Relaxed point defects in MgNiO2 (P4/mmm)

Each is one defect in a periodic cell, named by the atoms that it adds and removes. Nearby atoms may have rearranged, and its site needn't be the most stable one. Unless it was free, the lattice is the bulk crystal's, which may come from another functional.

One O vacancy (Mg24Ni24O47), relaxed in r2SCAN+U:
95
Lattice="0 -5.9245 -8.3645 0 -5.9245 8.3645 -8.892 5.9245 0" pbc="T T T"
Ni -1.393 -4.49 -6.273
Ni -4.43 -4.441 -6.273
O -5.926 -2.964 -6.273
O -2.964 -2.96 -6.273
Ni -4.462 -1.483 -6.273
Ni -7.498 -1.433 -6.273
O -1.467 -7.397 -4.185
Mg -2.957 -5.924 -4.19
O -1.467 -4.451 -4.185
O -4.44 -4.444 -4.181
Mg -5.929 -2.958 -4.194
Mg -2.962 -2.966 -4.194
O -7.424 -1.472 -4.185
O -4.451 -1.48 -4.181
Mg -5.935 0 -4.19
O -7.424 1.473 -4.185
Mg 0 -5.924 -4.124
O 0 -8.886 -2.091
Ni -1.484 -7.407 -2.084
O -5.93 -5.924 -2.091
O -2.961 -5.924 -2.092
O 0.001 -5.924 -2.071
Ni -7.407 -4.441 -2.098
Ni -4.445 -4.442 -2.091
Ni -1.484 -4.441 -2.084
O -5.931 -2.962 -2.091
O -2.96 -2.962 -2.091
O 0 -2.962 -2.091
Ni -7.407 -1.482 -2.084
Ni -4.446 -1.481 -2.091
Ni -1.484 -1.482 -2.098
O -5.93 0.001 -2.092
O -2.961 0 -2.091
Ni -7.407 1.483 -2.084
O -1.467 -10.375 0.003
Mg -2.962 -8.89 0.012
Mg 0.001 -8.885 0
O -4.451 -7.404 -0.001
O -1.483 -7.407 0.002
Mg -5.935 -5.924 0.008
Mg -2.969 -5.924 0.003
Mg 0.001 -5.924 0.011
O -7.424 -4.451 0.003
O -4.451 -4.444 -0.001
O -1.483 -4.441 0.002
Mg -5.929 -2.966 0.012
Mg -2.962 -2.957 0.012
Mg 0.001 -2.963 0
O -7.408 -1.483 0.002
O -4.44 -1.48 -0.002
O -1.467 -1.472 0.003
Mg -5.922 0 0.003
Mg -2.957 0.001 0.008
O -7.408 1.484 0.002
O -4.44 1.481 -0.002
Mg -5.929 2.967 0.012
O -7.424 4.452 0.003
O 0.001 -8.884 2.091
Ni -1.49 -7.409 2.091
O -5.96 -5.924 2.091
O -2.974 -5.924 2.091
O 0.001 -5.924 2.091
Ni -7.5 -4.492 2.091
Ni -4.462 -4.441 2.091
Ni -1.49 -4.438 2.091
O -5.925 -2.958 2.091
O -2.964 -2.963 2.091
O 0.001 -2.964 2.091
Ni -7.4 -1.486 2.091
Ni -4.429 -1.482 2.091
Ni -1.393 -1.433 2.091
O -5.917 0.001 2.091
O -2.931 0 2.091
Ni -7.401 1.486 2.091
Mg 0.001 -8.885 4.182
O -1.483 -7.407 4.18
Mg -2.969 -5.924 4.179
Mg 0.001 -5.924 4.171
O -4.451 -4.444 4.184
O -1.483 -4.441 4.18
Mg -5.929 -2.966 4.17
Mg -2.962 -2.957 4.17
Mg 0.001 -2.963 4.182
O -7.408 -1.483 4.18
O -4.44 -1.48 4.184
Mg -5.922 0 4.179
O -7.408 1.484 4.18
O 0.001 -5.924 6.253
Ni -4.445 -4.442 6.273
Ni -1.484 -4.441 6.266
O -5.931 -2.962 6.273
O -2.96 -2.962 6.273
Ni -7.407 -1.482 6.266
Ni -4.446 -1.481 6.273
Mg 0 -5.924 8.306
